Relaxed surfaces of Ca8BMn15P15Si (P1)

Miller indices refer to the conventional cell with roughly a = 10.7 Å, b = 10.6 Å, c = 7.9 Å, alpha = 112.7°, beta = 67.2°, gamma = 98.2°. A slab's termination, or an adsorbate's site, needn't be the most stable one. Unless it was free, the lattice is the bulk crystal's, which may come from another functional.

A (22-1) slab (4 B, 32 Ca, 60 Mn, 60 P and 4 Si atoms, net moment 18 μB), relaxed in r2SCAN with the first 80 atoms held:
160
Lattice="15.3131 0 0 0.0024 16.1017 0 0 0 26.2176" pbc="T T F"
Mn 9.385 0.057 10.621
Mn 1.754 2.012 10.624
Mn 9.42 4.037 10.618
Mn 1.756 6.021 10.63
Mn 9.424 8.045 10.62
Mn 9.389 12.015 10.622
Mn 1.763 14.111 10.618
Mn 1.72 10.068 10.686
P 8.209 2.045 11.327
P 0.549 4.023 11.324
P 8.235 6.042 11.322
P 0.556 8.047 11.336
P 8.202 10.034 11.339
P 0.568 12.096 11.336
P 0.557 16.097 11.322
Si 8.394 14.088 11.445
Ca 6.066 4.028 11.539
Ca 13.747 6.041 11.517
P 3.976 10.065 11.467
Ca 13.735 10.102 11.55
Ca 13.731 14.09 11.537
Ca 6.101 0.005 11.554
Ca 13.753 1.982 11.595
Ca 6.082 8.038 11.553
Ca 6.117 12.085 11.567
P 3.928 2.013 11.744
P 11.602 3.989 11.732
P 11.604 8.09 11.729
P 3.917 5.995 11.8
P 11.42 12.322 11.835
P 3.923 14.135 11.787
P 11.416 15.851 11.839
Mn 10.442 6.038 12.423
Mn 2.768 8.083 12.415
Mn 2.777 12.053 12.412
Mn 2.673 0.049 12.47
Mn 10.386 1.949 12.485
Mn 2.671 3.98 12.478
Mn 10.377 10.128 12.492
B 10.362 14.088 12.457
Mn 7.834 2.035 13.725
Mn 0.145 4.084 13.729
Mn 7.827 6.039 13.732
Mn 0.18 8.063 13.726
Mn 7.829 10.047 13.738
Mn 0.184 12.071 13.728
Mn 0.149 16.042 13.73
Mn 7.793 14.095 13.793
P 6.639 0.021 14.444
P 6.627 4.022 14.429
P 14.282 6.072 14.434
P 6.622 8.05 14.432
P 14.308 10.069 14.43
P 6.629 12.074 14.443
P 14.275 14.06 14.446
Ca 4.488 2.015 14.645
Si 14.464 2.013 14.553
Ca 12.139 8.054 14.647
Ca 4.507 10.068 14.625
P 10.049 14.091 14.575
Ca 12.188 0.01 14.675
Ca 12.174 4.032 14.662
Ca 4.513 6.008 14.703
Ca 12.155 12.065 14.661
Ca 4.495 14.129 14.658
P 2.362 8.016 14.839
P 2.364 12.116 14.836
P 2.177 0.247 14.942
P 9.993 2.06 14.895
P 2.173 3.776 14.946
P 10.001 6.039 14.852
P 9.99 10.021 14.907
Mn 1.202 10.064 15.53
Mn 8.841 12.109 15.523
Mn 8.85 16.08 15.52
B 1.12 2.013 15.564
Mn 8.746 4.075 15.577
Mn 1.146 5.975 15.592
Mn 8.744 8.006 15.585
Mn 1.137 14.154 15.6
Mn 10.964 2.006 7.713
Mn 10.943 10.071 7.718
Mn 10.936 6.014 7.801
Si 1.596 10.076 7.844
Mn 10.948 14.11 7.767
Mn 3.222 15.976 7.948
Mn 3.211 4.146 7.952
P 9.736 0.019 8.168
P 2.119 2.008 8.18
P 9.744 4.009 8.167
P 9.764 8.038 8.152
P 9.752 12.082 8.155
P 2.229 13.799 8.249
P 2.214 6.326 8.255
Ca 7.599 2.01 8.451
Ca 15.263 4.025 8.478
Ca 7.62 6.078 8.482
Ca 15.136 8.026 8.458
Mn 3.243 8.582 8.493
Ca 7.703 10.064 8.47
Mn 3.252 11.554 8.497
Ca 15.13 12.139 8.456
Ca 7.664 14.058 8.537
Ca 15.256 16.07 8.478
P 5.512 4.102 8.637
P 13.154 6.001 8.596
P 13.131 14.125 8.643
P 5.52 16.022 8.647
P 13.189 1.967 8.676
P 13.086 10.118 8.737
P 5.543 8.307 8.78
P 5.55 11.821 8.79
Mn 4.403 2.009 9.274
Mn 11.921 0.012 9.36
Mn 12.004 4.004 9.354
Mn 4.397 6.203 9.429
Mn 11.986 8.027 9.35
Mn 11.902 12.109 9.353
Mn 4.417 13.927 9.426
B 4.759 10.066 9.493
Mn 6.222 0.013 16.828
Mn 13.849 6.064 16.827
Mn 6.165 8.053 16.85
Mn 6.212 12.075 16.823
Mn 13.84 14.067 16.837
Mn 13.814 2.02 16.911
Mn 6.171 4.03 16.854
Mn 13.851 10.064 16.85
P 12.674 0.009 17.606
P 0.853 2.01 17.604
P 5.025 2.014 17.585
P 12.689 4.035 17.612
P 12.673 8.056 17.599
P 5.018 10.07 17.56
P 12.661 12.067 17.599
P 5.059 14.096 17.583
Ca 10.614 2.052 17.721
Ca 10.587 6.038 17.717
Ca 10.594 10.028 17.73
Ca 2.949 12.079 17.722
Ca 10.608 14.095 17.666
Ca 2.979 16.097 17.738
Ca 2.981 4.007 17.761
Ca 2.953 8.08 17.75
Si 5.207 6.043 17.866
P 8.467 0.053 17.987
P 8.293 4.308 18.01
P 0.818 6.043 18.041
B 7.223 6.039 18.001
P 8.285 7.773 18.016
P 0.79 10.072 17.993
P 8.458 12.029 17.989
P 0.803 14.089 18.051
Mn 14.964 0.037 18.314
Mn 14.978 3.995 18.318
Mn 7.296 14.093 18.346
Mn 7.285 2.122 18.396
Mn 14.91 8.054 18.379
Mn 7.27 9.96 18.39
Mn 14.897 12.076 18.388

A (22-1) slab (4 B, 32 Ca, 60 Mn, 60 P and 4 Si atoms, net moment 18 μB), relaxed in r2SCAN with the first 65 atoms held:
160
Lattice="15.3131 0 0 0.0024 16.1017 0 0 0 27.4732" pbc="T T F"
Mn 7.834 2.035 11.873
Mn 0.145 4.084 11.877
Mn 7.827 6.039 11.88
Mn 0.18 8.063 11.874
Mn 7.829 10.047 11.886
Mn 0.184 12.071 11.876
Mn 7.793 14.095 11.941
Mn 0.149 16.042 11.878
P 6.639 0.021 12.592
P 6.627 4.022 12.577
P 14.282 6.072 12.582
P 6.622 8.05 12.58
P 14.308 10.069 12.578
P 6.629 12.074 12.591
P 14.275 14.06 12.594
Si 14.464 2.013 12.701
P 10.049 14.091 12.723
Ca 12.188 0.01 12.823
Ca 4.488 2.015 12.793
Ca 12.174 4.032 12.81
Ca 12.139 8.054 12.795
Ca 4.507 10.068 12.772
Ca 12.155 12.065 12.809
Ca 4.495 14.129 12.806
Ca 4.513 6.008 12.851
P 9.993 2.06 13.043
P 10.001 6.039 13
P 2.362 8.016 12.987
P 2.364 12.116 12.984
P 2.177 0.247 13.09
P 2.173 3.776 13.094
P 9.99 10.021 13.055
B 1.12 2.013 13.712
Mn 8.746 4.075 13.725
Mn 1.146 5.975 13.74
Mn 8.744 8.006 13.733
Mn 1.202 10.064 13.678
Mn 8.841 12.109 13.671
Mn 1.137 14.154 13.748
Mn 8.85 16.08 13.668
Mn 13.864 2.02 15.049
Mn 6.22 3.967 14.985
Mn 13.907 6.062 14.981
Mn 6.218 8.11 14.985
Mn 13.9 10.065 14.987
Mn 6.253 12.089 14.982
Mn 13.901 14.074 14.993
Mn 6.257 16.098 14.983
P 12.699 -0.002 15.699
P 5.032 1.985 15.702
P 12.712 4.047 15.699
P 12.7 8.048 15.685
P 5.041 10.098 15.69
P 12.695 12.076 15.688
P 5.068 14.095 15.685
P 0.807 2.016 15.831
Si 5.224 6.039 15.808
Ca 10.565 2.053 15.913
Ca 2.947 4.036 15.93
Ca 10.561 6.042 15.9
Ca 2.933 8.058 15.917
Ca 2.899 12.081 15.903
Ca 10.58 14.094 15.88
Ca 2.914 16.091 15.916
Ca 10.586 10.035 15.958
Mn 10.611 10.223 8.432
Mn 1.692 2.01 9.027
Mn 1.731 6.01 8.959
Mn 1.711 10.031 9.043
Mn 1.696 14.09 8.977
Mn 9.322 3.948 9.077
Si 7.768 14.057 9.169
P 0.495 4.034 9.42
P 8.156 6.011 9.439
P 0.523 8.013 9.411
P 0.542 12.056 9.41
P 0.477 16.087 9.411
P 8.263 1.821 9.462
P 8.353 10.454 9.463
Mn 9.313 15.744 9.503
Ca 5.901 0.039 9.712
Ca 6.012 3.977 9.745
Ca 13.69 6.033 9.706
Ca 5.949 8.005 9.729
Mn 9.088 8.174 9.732
Ca 5.908 12.049 9.726
P 11.731 11.968 9.715
Ca 13.724 14.034 9.726
Ca 13.745 2.007 9.811
P 11.495 8.199 9.776
P 3.92 10.021 9.848
Ca 13.777 10.033 9.75
P 3.885 2.026 9.884
P 11.599 3.977 9.862
P 3.936 5.97 9.933
Mn 9.553 12.751 10.011
P 3.859 14.135 9.97
P 11.582 15.949 10.066
Mn 10.47 6.015 10.518
Mn 2.652 0.02 10.609
Mn 2.677 4.013 10.619
Mn 2.76 8.021 10.615
Mn 2.751 12.048 10.609
Mn 10.448 1.947 10.678
B 10.598 14.46 10.844
Mn 10.463 10.263 10.876
P 8.443 0.055 16.069
P 0.744 6.069 16.148
P 0.747 10.048 16.086
P 8.446 12.047 16.085
P 0.723 14.075 16.141
P 8.284 4.252 16.161
P 8.279 7.8 16.15
B 7.225 6.022 16.718
Mn 14.89 0.042 16.806
Mn 14.909 3.998 16.803
Mn 14.833 8.093 16.793
Mn 14.848 12.029 16.802
Mn 7.247 14.108 16.808
Mn 7.193 2.085 16.859
Mn 7.207 9.969 16.866
Mn 4.589 1.981 18.101
Mn 12.294 4.055 18.091
Mn 12.276 8.073 18.095
Mn 12.256 12.066 18.079
Mn 12.268 16.079 18.091
Mn 4.538 6.044 18.168
Mn 4.688 10.292 18.168
Mn 4.65 13.943 18.22
P 11.126 2.027 18.832
P 6.919 6.023 18.76
P 11.109 6.112 18.83
P 3.46 8.075 18.834
P 3.246 12.086 18.766
P 11.09 14.016 18.8
P 3.434 16.077 18.829
P 3.417 4.027 18.855
Ca 1.394 1.99 18.964
Ca 9.031 4.031 18.984
Ca 1.403 6.097 18.991
Ca 8.994 8.057 19.003
Ca 1.393 10.078 18.982
Ca 1.376 14.059 18.989
Ca 8.987 16.09 18.98
Ca 8.838 12.117 19.056
P 14.383 8.321 19.228
P 6.954 10.04 19.244
B 13.34 10.048 19.249
Si 11.334 10.071 19.167
P 14.347 11.79 19.229
P 6.908 14.157 19.208
P 6.882 2.034 19.291
P 14.532 4.083 19.257
P 14.502 16.043 19.26
Mn 5.769 8.051 19.444
Mn 5.727 4.073 19.523
Mn 13.36 2.017 19.602
Mn 5.698 16.085 19.572
Mn 13.365 6.157 19.668
Mn 13.328 13.961 19.666

A (11-1) slab (3 B, 24 Ca, 45 Mn, 45 P and 3 Si atoms, net moment 15 μB), relaxed in r2SCAN with the first 55 atoms held:
120
Lattice="10.5475 0 0 4.4029 14.8832 0 0 0 29.4705" pbc="T T F"
P 1.699 2.88 11.904
P 7.601 14.076 11.942
P 10.7 6.549 11.953
Mn 1.135 0.522 12.192
Mn 10.178 4.153 12.198
Mn 8.715 7.988 12.17
Mn 7.209 11.662 12.17
Ca 4.424 1.833 12.416
Ca 2.863 5.54 12.391
Ca 11.889 9.251 12.409
Ca 10.371 13.003 12.433
Mn 7.556 3.183 12.579
Mn 6.069 6.874 12.587
Mn 4.542 10.58 12.59
Mn 13.543 14.237 12.581
P 5.559 4.509 12.873
P 4.058 8.214 12.877
P 13.048 11.889 12.882
Si 7.234 0.81 13.043
P 7.671 7.484 14.338
P 6.108 11.276 14.336
P 10.444 0.225 14.377
P 9.092 3.485 14.38
B 8.66 1.399 14.629
Mn 5.669 8.874 14.623
Mn 7.163 5.067 14.664
Mn 4.03 12.622 14.668
Ca 1.334 2.731 14.832
Ca 8.83 10.184 14.818
Ca 7.259 13.929 14.845
Ca 10.362 6.424 14.894
Mn 4.528 4.073 15.027
Mn 2.992 7.77 15.03
Mn 12.009 11.474 15.036
Mn 6.013 0.313 15.078
P 4.039 1.691 15.327
P 2.505 5.387 15.309
P 11.51 9.107 15.31
P 9.976 12.827 15.323
P 7.761 1.03 16.538
P 6.066 4.734 16.823
P 4.566 8.42 16.785
P 13.568 12.09 16.834
Mn 5.673 2.32 17.051
Mn 4.003 6.063 17.073
Mn 13.046 9.694 17.079
Mn 11.582 13.529 17.051
Ca 8.836 3.66 17.314
Ca 7.292 7.374 17.297
Ca 5.73 11.081 17.272
Ca 14.757 14.792 17.29
Mn 3.007 1.238 17.471
Mn 1.46 4.895 17.462
Mn 10.424 8.724 17.46
Mn 8.937 12.415 17.469
Si 8.101 9.879 7.356
Ca 7.516 7.183 7.54
Ca 5.802 11.399 7.523
Ca 9.18 3.905 7.648
Ca 4.674 14.876 7.631
P 1.231 2.683 7.891
Mn 3.178 1.246 7.975
Mn 1.577 5.072 7.979
P 10.23 6.522 7.996
P 7.266 13.767 7.99
Mn 10.06 9.058 8.503
Mn 8.917 11.846 8.497
P 4.864 1.921 9.485
P 3.274 5.787 9.464
P 12.093 9.623 9.558
P 10.745 12.872 9.576
Mn 2.883 3.366 9.745
Mn 11.764 7.179 9.841
Mn 8.802 14.377 9.85
Mn 7.558 9.656 9.874
Ca 5.928 4.605 9.973
B 10.506 10.873 9.977
Ca 13.407 12.086 10.016
Ca 7.464 0.845 10.137
Mn 10.712 2.248 10.117
Mn 9.173 5.963 10.15
Ca 4.355 8.395 10.063
Mn 6.116 13.422 10.14
P 8.65 3.562 10.391
P 7.084 7.279 10.396
P 5.554 11.022 10.387
P 14.598 14.737 10.379
P 9.251 10.349 11.564
P 0.935 2.587 17.735
P 8.432 10 17.721
P 6.903 13.747 17.724
Si 10.132 6.366 18.203
P 4.547 1.927 19.197
P 2.875 5.762 19.189
P 12.029 9.114 19.19
P 10.521 12.996 19.196
B 11.92 7.103 19.306
Mn 2.422 3.264 19.637
Mn 9.974 10.569 19.627
Mn 8.478 14.386 19.598
Ca 4.182 8.308 19.727
Ca 13.181 11.962 19.749
Ca 7.209 0.764 19.764
Ca 5.583 4.533 19.763
Mn 8.473 5.687 19.818
Mn 7.252 9.612 19.846
Mn 10.345 2.031 19.851
Mn 5.748 13.272 19.884
P 8.288 3.416 20.205
P 6.762 7.183 20.217
P 5.254 10.903 20.167
P 14.254 14.585 20.167
P 10.536 6.527 20.579
Mn 10.248 4.298 21.305
Mn 8.783 7.933 21.302
P 7.328 13.934 21.636
Mn 1.06 0.427 21.664
P 1.313 2.75 21.67
P 8.827 10.168 21.666
Mn 7.011 11.639 21.66

A (010) slab (2 B, 16 Ca, 30 Mn, 30 P and 2 Si atoms, net moment 10 μB), relaxed in r2SCAN with the first 45 atoms held:
80
Lattice="7.9215 0 0 -4.0829 9.8382 0 0 0 34.5463" pbc="T T F"
P 2.295 7.494 12.171
Ca 4.881 6.122 12.392
Mn 0.633 9.296 12.356
Mn 1.193 2.934 12.522
P -0.465 4.733 12.652
P 3.319 3.839 13.351
Mn 1.629 5.604 13.598
Ca 5.902 2.448 13.655
Mn -1.875 9.082 13.758
P 0.544 1.02 13.868
P 4.293 0.148 14.672
Mn 2.619 1.99 14.788
Mn -0.868 5.442 14.931
Ca 2.814 8.561 14.896
P -2.533 7.19 15.117
P 1.166 6.057 16.02
Mn -0.396 8.018 16.015
Ca 3.873 4.9 16.114
Mn 0.159 1.662 16.164
Si -1.332 3.578 16.409
P 2.035 2.808 17.09
B 0.574 4.374 17.204
Ca 4.868 1.25 17.342
Mn -2.92 7.856 17.452
P 3.334 9.625 17.575
P -0.817 8.792 18.313
Mn 1.552 0.721 18.43
Ca 1.784 7.346 18.569
Mn 5.976 4.179 18.696
P 4.34 5.956 18.812
P 0.243 4.948 19.25
Mn -1.414 6.807 19.616
Ca 2.796 3.628 19.792
Mn 7.043 0.446 19.902
P 5.372 2.23 20.039
P 1.228 1.328 20.778
Mn -0.448 3.101 20.835
Ca -0.272 9.771 21.015
Mn 3.984 6.588 21.144
P 2.33 8.366 21.278
P -1.809 7.433 22.003
Ca 0.778 6.06 22.224
Mn -3.47 9.235 22.188
Mn 5.011 2.872 22.354
P 3.353 4.671 22.484
Ca 1.113 1.077 7.616
P -0.463 9.735 7.672
Mn 1.147 8.018 7.867
P 3.317 8.802 8.409
Mn 5.71 0.784 8.544
Ca -2.02 7.402 8.739
P 0.546 5.975 8.905
Mn 2.207 4.313 9.097
P 4.353 5.078 9.669
Mn 2.723 6.882 9.806
Mn 3.295 0.466 10.021
Ca -1.026 3.715 9.954
P 1.592 2.26 10.161
P 5.368 1.384 10.919
Mn 3.703 3.13 11.045
Ca 3.837 9.807 11.172
Mn 0.186 6.639 11.284
P -1.473 8.424 11.432
P -0.776 3.779 23.17
Mn 5.46 5.554 23.372
Ca 1.773 2.368 23.516
Mn 1.948 9.046 23.58
P 4.356 0.946 23.729
P 0.224 0.093 24.502
Mn 6.508 1.927 24.661
Ca -1.275 8.473 24.678
Mn 2.974 5.37 24.792
P 1.301 7.137 24.935
Mn 3.427 7.924 25.591
P 5.067 6.155 25.72
Mn 4.05 1.821 25.915
Ca -0.22 4.903 25.932
B 4.478 4.273 26.158
Si 2.487 3.586 26.266
P 5.814 3.022 26.773

A (01-1) slab (2 B, 16 Ca, 30 Mn, 30 P and 2 Si atoms, net moment 10 μB), relaxed in r2SCAN with the first 34 atoms held:
80
Lattice="10.6517 0 0 -1.5204 10.4374 0 0 0 28.9447" pbc="T T F"
Mn 6.879 8.431 11.819
P 0.777 9.569 11.831
Ca 3.03 1.984 11.898
Mn 8.297 5.975 11.959
P 9.131 0.145 12.679
Mn 3.054 9.411 12.674
Ca 9.843 2.968 12.791
P -0.012 5.803 12.789
Mn 4.579 6.939 12.802
P 5.294 1.142 13.538
Mn -0.753 10.423 13.535
Ca 6.09 3.963 13.656
P 6.858 6.874 13.718
Mn 0.788 7.942 13.686
Mn 7.563 0.972 14.359
P 1.519 2.147 14.402
Ca 2.303 4.969 14.465
P 3.089 7.834 14.543
Mn 7.611 9.069 14.555
Mn 3.793 1.973 15.256
Si 8.352 3.014 15.443
Ca 9.133 5.967 15.361
P -0.76 8.831 15.392
Mn 3.818 10.04 15.461
Mn 0.042 3.029 16.131
P 4.556 4.139 16.136
Mn 1.445 0.584 16.242
Ca 5.348 7 16.223
P 6.17 10.111 16.354
Mn 6.809 4.022 17.016
P 0.782 5.155 17.005
P 3.734 0.39 17.134
B 8.348 1.571 17.121
Ca 1.519 7.987 17.055
P 8.658 4.26 7.54
Mn 6.713 2.901 8.138
P 8.186 0.756 8.565
Si 5.216 5.027 8.61
Ca 6.214 8.381 8.555
Mn -0.029 4.969 8.68
Mn 2.961 3.879 9.073
P 1.61 6.625 9.211
Mn 9.16 2.789 9.342
Mn 7.563 5.351 9.301
P 4.737 2.253 9.508
Ca 2.373 9.431 9.502
P 0.814 2.966 10.09
Mn 3.841 6.403 10.085
P 8.357 7.535 10.088
Ca 10.492 0.018 10.156
B 5.42 3.946 10.519
Mn 0.004 7.412 10.884
P 4.586 8.536 10.944
Ca 6.833 0.986 11.024
P 7.421 3.82 11.144
Mn 1.588 5.071 11.132
P 3.97 4.766 11.859
Mn 3.051 4.935 17.849
P 10.402 1.445 17.868
P 7.52 6.181 17.877
Ca 8.362 9.002 17.91
Mn 4.61 2.492 18.029
Mn -0.859 6.002 18.544
P 7.049 2.278 18.644
Ca 4.6 9.908 18.845
Mn 0.681 3.554 18.877
P 3.702 7.06 18.885
Ca 2.256 0.459 19.503
P -0.037 8.122 19.604
P 2.997 3.276 19.733
Mn 7.7 4.499 19.684
Mn 6.033 7.032 19.755
Mn 1.42 6.167 19.972
Ca 9.152 1.541 20.351
Mn 4.125 5.27 20.37
P 6.897 9.197 20.429
P -0.621 4.554 20.553
Mn 8.504 7.405 20.718
Ca 5.408 2.589 21.116
P 6.222 5.263 21.408

A (01-1) slab (2 B, 16 Ca, 30 Mn, 30 P and 2 Si atoms, net moment 10.1 μB), relaxed in r2SCAN with the first 34 atoms held:
80
Lattice="10.6517 0 0 -1.5204 10.4374 0 0 0 28.9447" pbc="T T F"
Mn 6.879 8.431 11.819
P 0.777 9.569 11.831
Ca 3.03 1.984 11.898
Mn 8.297 5.975 11.959
P 9.131 0.145 12.679
Mn 3.054 9.411 12.674
Ca 9.843 2.968 12.791
P -0.012 5.803 12.789
Mn 4.579 6.939 12.802
P 5.294 1.142 13.538
Mn -0.753 10.423 13.535
Ca 6.09 3.963 13.656
P 6.858 6.874 13.718
Mn 0.788 7.942 13.686
Mn 7.563 0.972 14.359
P 1.519 2.147 14.402
Ca 2.303 4.969 14.465
P 3.089 7.834 14.543
Mn 7.611 9.069 14.555
Mn 3.793 1.973 15.256
Si 8.352 3.014 15.443
Ca 9.133 5.967 15.361
P -0.76 8.831 15.392
Mn 3.818 10.04 15.461
Mn 0.042 3.029 16.131
P 4.556 4.139 16.136
Mn 1.445 0.584 16.242
Ca 5.348 7 16.223
P 6.17 10.111 16.354
Mn 6.809 4.022 17.016
P 0.782 5.155 17.005
P 3.734 0.39 17.134
B 8.348 1.571 17.121
Ca 1.519 7.987 17.055
P 8.658 4.289 7.553
Mn 6.738 2.884 8.09
P 8.171 0.768 8.56
Si 5.157 4.911 8.576
Ca 6.219 8.415 8.554
Mn -0.064 4.983 8.735
Mn 2.846 3.939 9.067
P 1.661 6.556 9.207
Mn 7.495 5.348 9.309
Mn 9.136 2.804 9.357
P 4.719 2.381 9.465
Ca 2.358 9.358 9.501
P 0.787 2.962 10.112
Mn 3.903 6.383 10.078
P 8.365 7.523 10.073
Ca 10.487 0.021 10.168
B 5.426 3.967 10.559
Mn 0.017 7.394 10.876
P 4.588 8.535 10.937
Ca 6.81 0.995 11.021
P 7.422 3.822 11.149
Mn 1.601 5.057 11.171
P 3.977 4.769 11.868
Mn 3.051 4.934 17.847
P 10.402 1.443 17.864
P 7.524 6.182 17.87
Ca 8.364 9 17.916
Mn 4.611 2.491 18.031
Mn -0.859 6.006 18.547
P 7.05 2.279 18.639
Ca 4.599 9.906 18.845
Mn 0.683 3.549 18.873
P 3.705 7.062 18.871
Ca 2.251 0.459 19.503
P -0.033 8.123 19.602
P 2.999 3.278 19.731
Mn 7.702 4.503 19.681
Mn 6.033 7.036 19.747
Mn 1.417 6.151 19.949
Ca 9.152 1.546 20.35
Mn 4.12 5.28 20.37
P 6.894 9.202 20.425
P -0.623 4.543 20.545
Mn 8.505 7.411 20.711
Ca 5.412 2.602 21.112
P 6.222 5.271 21.402
